Relaxed structures: Cu5Sn4 with Ni on 3 of 15 Cu sites

The cell and atoms relaxed within their starting symmetry. The learned potential PET-MAD chose the sites of any additives.

The crystal (Cu12Ni3Sn12), relaxed in r2SCAN:
{"group": "C2", "cell": {"a": 12.562, "b": 7.246, "c": 10.126, "beta": 90.54}, "sites": [["Cu", "4c", 0.0049, 0.0052, 0.8741], ["Cu", "4c", 0.0049, 0.0166, 0.6235], ["Cu", "4c", 0.1644, 0.5325, 0.8744], ["Cu", "4c", 0.1657, 0.5195, 0.1258], ["Cu", "4c", 0.1678, 0.5281, 0.6236], ["Cu", "4c", 0.1695, 0.5172, 0.3762], ["Ni", "2a", 0, 0.6795, 0], ["Ni", "4c", 0.1708, 0.8562, 0.7482], ["Sn", "2a", 0, 0.3299, 0], ["Sn", "2b", 0, 0.3519, 0.5], ["Sn", "4c", 0.0057, 0.6757, 0.2612], ["Sn", "4c", 0.1545, 0.1792, 0.2488], ["Sn", "4c", 0.1656, 0.2067, 0.7521], ["Sn", "4c", 0.1681, 0.8553, 0.4878], ["Sn", "4c", 0.1754, 0.861, 0.0108]]}
